Relaxed structures from a DFT study of CH3CH2C adsorbed on Ni/Si-terminated NiSi(010) (axes b < a < c)

They can include metastable forms and reference structures, such as a clean host or a free molecule. Learned potentials proposed many of the starting structures, and made any amorphous part.

A slab (C3H5Ni40Si40), relaxed in rev-vdW-DF2 with the first 32 atoms held:
88
Lattice="11.2008 0 0 -5.6004 10.3126 0 0 0 25" pbc="T T F"
Ni 1.742 0.04 6
Ni 7.342 0.04 6
Si -0.473 0.931 6
Si 5.128 0.931 6
Ni 1.058 2.618 6
Ni 6.659 2.618 6
Si 3.273 3.509 6
Si 8.873 3.509 6
Ni 1.742 5.196 6
Ni 7.343 5.196 6
Si -0.473 6.087 6
Si 5.128 6.087 6
Ni 1.058 7.774 6
Ni 6.659 7.774 6
Si -2.328 8.666 6
Si 3.273 8.666 6
Si 2.328 1.647 7.682
Si 7.928 1.647 7.682
Ni -1.058 2.538 7.682
Ni 4.542 2.538 7.682
Si 0.473 4.225 7.682
Si 6.073 4.225 7.682
Ni -1.742 5.117 7.682
Ni 3.858 5.117 7.682
Si -3.273 6.803 7.682
Si 2.328 6.803 7.682
Ni -1.058 7.695 7.682
Ni 4.542 7.695 7.682
Si 0.473 9.382 7.682
Si 6.073 9.382 7.682
Ni -1.742 10.273 7.682
Ni 3.858 10.273 7.682
Si -0.435 0.898 9.324
Ni 1.071 2.631 9.341
Si 8.837 3.54 9.31
Ni 1.75 5.216 9.342
Ni 6.657 7.775 9.344
Ni 1.75 0.046 9.383
Ni 7.34 0.051 9.368
Si 5.121 0.945 9.371
Ni 6.658 2.632 9.39
Si 3.27 3.524 9.352
Ni 7.335 5.213 9.371
Si -0.476 6.098 9.362
Si 5.123 6.092 9.353
Ni 1.048 7.789 9.354
Si -2.333 8.674 9.357
Si 3.258 8.672 9.352
Ni -1.043 2.538 10.83
Si 8.012 1.655 11.029
Ni 4.511 2.558 11.048
Si 0.465 4.248 11.006
Si 2.32 6.795 11.043
Ni -1.097 7.706 11.039
Ni 4.516 7.68 11.022
Si 6.046 9.345 11.025
Si 0.445 9.37 11.035
Ni 3.895 10.272 11.037
Si 2.306 1.67 11.063
Si 6.05 4.24 11.05
Ni -1.717 5.106 11.051
Ni 3.864 5.126 11.053
Si -3.274 6.79 11.056
Ni -1.751 10.297 11.062
Ni 7.357 0.065 12.535
Ni 6.722 2.665 12.515
Ni 1.641 0.091 12.554
Si 5.261 0.95 12.624
Ni 0.941 2.684 12.581
Si 3.093 3.498 12.644
Ni 7.391 5.179 12.584
Ni 1.693 5.259 12.597
Ni 1.044 7.809 12.581
Ni 6.647 7.804 12.595
Si 8.932 3.403 12.709
Si 5.243 6.043 12.686
Si -0.437 6.086 12.688
Si 3.183 8.621 12.662
Si -2.453 8.683 12.665
Si 10.678 0.932 12.769
C -0.907 2.505 13.684
C -0.673 2.8 15.158
H -0.45 3.877 15.28
H 1.408 2.181 15.372
H 0.23 0.895 15.72
H 9.572 2.631 15.69
C 0.426 1.975 15.826
H 0.488 2.206 16.899

A slab (C3H5Ni40Si40), relaxed in rev-vdW-DF2 with the first 32 atoms held:
88
Lattice="11.2008 0 0 -5.6004 10.3126 0 0 0 25" pbc="T T F"
Ni 1.742 0.04 6
Ni 7.342 0.04 6
Si -0.473 0.931 6
Si 5.128 0.931 6
Ni 1.058 2.618 6
Ni 6.659 2.618 6
Si 3.273 3.509 6
Si 8.873 3.509 6
Ni 1.742 5.196 6
Ni 7.343 5.196 6
Si -0.473 6.087 6
Si 5.128 6.087 6
Ni 1.058 7.774 6
Ni 6.659 7.774 6
Si -2.328 8.666 6
Si 3.273 8.666 6
Si 2.328 1.647 7.682
Si 7.928 1.647 7.682
Ni -1.058 2.538 7.682
Ni 4.542 2.538 7.682
Si 0.473 4.225 7.682
Si 6.073 4.225 7.682
Ni -1.742 5.117 7.682
Ni 3.858 5.117 7.682
Si -3.273 6.803 7.682
Si 2.328 6.803 7.682
Ni -1.058 7.695 7.682
Ni 4.542 7.695 7.682
Si 0.473 9.382 7.682
Si 6.073 9.382 7.682
Ni -1.742 10.273 7.682
Ni 3.858 10.273 7.682
Ni 1.746 0.037 9.342
Si 3.238 3.477 9.328
Ni 1.732 5.206 9.344
Si 5.166 6.119 9.311
Ni 1.056 7.798 9.341
Ni 7.356 0.049 9.353
Si -0.465 0.94 9.355
Si 5.144 0.939 9.354
Ni 1.052 2.628 9.378
Ni 6.663 2.632 9.369
Si 8.882 3.521 9.371
Ni 7.345 5.205 9.39
Si -0.465 6.103 9.35
Ni 6.668 7.795 9.371
Si -2.32 8.669 9.352
Si 3.281 8.676 9.364
Ni 3.845 5.122 10.835
Si 2.345 1.61 11.024
Si 7.955 1.634 11.036
Ni 4.501 2.535 11.043
Si 5.989 4.231 11.028
Ni -1.712 5.136 11.042
Si -3.249 6.817 11.05
Si 2.336 6.83 11.008
Ni -1.065 7.703 11.048
Si 0.477 9.376 11.04
Ni -1.718 10.262 11.022
Ni 3.898 10.285 11.038
Ni -1.048 2.554 11.062
Si 0.49 4.242 11.062
Ni 4.52 7.681 11.054
Si 6.073 9.37 11.053
Ni 6.644 2.642 12.532
Ni 7.284 5.238 12.513
Ni 1.75 0.067 12.596
Ni 7.353 0.071 12.582
Ni 1.154 2.671 12.563
Si 8.743 3.522 12.629
Ni 1.854 5.258 12.572
Si -0.298 6.072 12.64
Ni 1.099 7.838 12.591
Ni 6.613 7.761 12.584
Si -0.354 0.947 12.67
Si 5.213 0.888 12.663
Si 5.08 5.982 12.707
Si -2.44 8.622 12.69
Si 3.233 8.661 12.69
Si 3.316 3.497 12.777
C 3.697 5.093 13.653
C 3.388 5.398 15.111
H 3.206 6.481 15.232
H 2.456 4.891 15.417
H 5.472 5.476 15.766
H 4.712 3.88 15.952
C 4.535 4.963 16.035
H 4.301 5.199 17.084

A slab (C3H5Ni40Si40), relaxed in rev-vdW-DF2 with the first 32 atoms held:
88
Lattice="11.2008 0 0 -5.6004 10.3126 0 0 0 25" pbc="T T F"
Ni 1.742 0.04 6
Ni 7.342 0.04 6
Si -0.473 0.931 6
Si 5.128 0.931 6
Ni 1.058 2.618 6
Ni 6.659 2.618 6
Si 3.273 3.509 6
Si 8.873 3.509 6
Ni 1.742 5.196 6
Ni 7.343 5.196 6
Si -0.473 6.087 6
Si 5.128 6.087 6
Ni 1.058 7.774 6
Ni 6.659 7.774 6
Si -2.328 8.666 6
Si 3.273 8.666 6
Si 2.328 1.647 7.682
Si 7.928 1.647 7.682
Ni -1.058 2.538 7.682
Ni 4.542 2.538 7.682
Si 0.473 4.225 7.682
Si 6.073 4.225 7.682
Ni -1.742 5.117 7.682
Ni 3.858 5.117 7.682
Si -3.273 6.803 7.682
Si 2.328 6.803 7.682
Ni -1.058 7.695 7.682
Ni 4.542 7.695 7.682
Si 0.473 9.382 7.682
Si 6.073 9.382 7.682
Ni -1.742 10.273 7.682
Ni 3.858 10.273 7.682
Si 5.168 0.9 9.32
Ni 6.671 2.632 9.337
Si 3.236 3.54 9.309
Ni 7.35 5.215 9.344
Ni 1.056 7.775 9.344
Si -2.344 8.67 9.35
Ni 7.349 0.049 9.383
Ni 1.739 0.053 9.366
Si -0.481 0.948 9.371
Ni 1.057 2.633 9.39
Si 8.871 3.524 9.353
Ni 1.734 5.212 9.373
Si -0.477 6.09 9.354
Si 5.125 6.094 9.364
Ni 6.648 7.787 9.356
Si 3.264 8.678 9.353
Ni 4.558 2.538 10.83
Si 2.412 1.659 11.031
Si 6.069 4.238 11.009
Si -3.273 6.796 11.041
Ni -1.081 7.68 11.019
Ni 4.503 7.713 11.03
Si 0.447 9.347 11.025
Si 6.044 9.378 11.03
Ni -1.708 10.271 11.023
Si 7.897 1.676 11.07
Ni -1.094 2.559 11.053
Si 0.45 4.235 11.053
Ni -1.735 5.123 11.056
Ni 3.883 5.101 11.055
Si 2.328 6.788 11.058
Ni 3.846 10.304 11.063
Ni 1.757 0.066 12.533
Ni 1.126 2.665 12.523
Ni 7.239 0.094 12.559
Si -0.338 0.952 12.626
Ni 6.538 2.686 12.605
Ni 1.794 5.174 12.584
Ni 7.296 5.262 12.593
Ni 1.047 7.804 12.594
Ni 6.65 7.816 12.572
Si 5.075 0.933 12.747
Si 3.343 3.398 12.728
Si 8.69 3.495 12.656
Si -0.351 6.041 12.684
Si 5.172 6.099 12.656
Si -2.41 8.627 12.66
Si 3.146 8.687 12.659
C 4.689 2.479 13.705
C 4.892 2.612 15.21
H 6.079 4.439 15.305
H 4.326 4.709 15.44
H 5.719 1.952 15.527
H 3.982 2.215 15.703
C 5.147 4.029 15.722
H 5.226 4.035 16.819

A slab (C3H5Ni40Si40), relaxed in rev-vdW-DF2 with the first 32 atoms held:
88
Lattice="11.2008 0 0 -5.6004 10.3126 0 0 0 25" pbc="T T F"
Ni 1.742 0.04 6
Ni 7.342 0.04 6
Si -0.473 0.931 6
Si 5.128 0.931 6
Ni 1.058 2.618 6
Ni 6.659 2.618 6
Si 3.273 3.509 6
Si 8.873 3.509 6
Ni 1.742 5.196 6
Ni 7.343 5.196 6
Si -0.473 6.087 6
Si 5.128 6.087 6
Ni 1.058 7.774 6
Ni 6.659 7.774 6
Si -2.328 8.666 6
Si 3.273 8.666 6
Si 2.328 1.647 7.682
Si 7.928 1.647 7.682
Ni -1.058 2.538 7.682
Ni 4.542 2.538 7.682
Si 0.473 4.225 7.682
Si 6.073 4.225 7.682
Ni -1.742 5.117 7.682
Ni 3.858 5.117 7.682
Si -3.273 6.803 7.682
Si 2.328 6.803 7.682
Ni -1.058 7.695 7.682
Ni 4.542 7.695 7.682
Si 0.473 9.382 7.682
Si 6.073 9.382 7.682
Ni -1.742 10.273 7.682
Ni 3.858 10.273 7.682
Si 3.259 3.504 9.348
Ni 1.744 5.2 9.345
Si -0.46 6.09 9.344
Si 5.159 6.076 9.338
Ni 1.031 7.8 9.325
Si -2.321 8.688 9.349
Si 3.243 8.694 9.324
Ni 1.745 0.05 9.358
Ni 7.34 0.061 9.378
Si -0.468 0.923 9.37
Si 5.129 0.952 9.359
Ni 1.057 2.626 9.362
Ni 6.664 2.633 9.376
Si 8.879 3.506 9.362
Ni 7.35 5.191 9.384
Ni 6.665 7.784 9.353
Ni 4.519 7.689 10.917
Ni -1.054 2.538 11.036
Ni 4.522 2.555 11.049
Ni -1.698 5.112 11.03
Ni 3.857 5.14 10.983
Si -3.224 6.807 10.997
Si 2.299 6.832 10.971
Ni -1.073 7.691 11.027
Si 6.079 9.341 11.046
Si 0.457 9.373 11.045
Ni -1.724 10.287 11.046
Si 2.323 1.627 11.05
Si 7.964 1.637 11.06
Si 0.513 4.229 11.068
Si 6.007 4.269 11.057
Ni 3.894 10.248 11.072
Ni 1.727 0.047 12.588
Ni 7.368 0.039 12.578
Si 5.261 0.923 12.649
Ni 1.052 2.642 12.595
Ni 6.683 2.695 12.562
Ni 1.87 5.289 12.618
Ni 7.332 5.264 12.551
Ni 6.671 7.676 12.591
Ni 1.05 7.809 12.563
Si -0.392 0.901 12.689
Si 3.175 3.447 12.668
Si 8.821 3.528 12.672
Si -0.334 6.042 12.66
Si -2.433 8.636 12.655
Si 3.208 8.558 12.741
Si 4.396 6.384 12.881
C 6.056 6.139 13.668
C 6.322 6.041 15.151
H 6.144 3.874 15.325
H 7.409 6.074 15.344
H 4.628 4.751 15.645
H 5.897 6.935 15.648
C 5.719 4.78 15.787
H 5.929 4.751 16.866
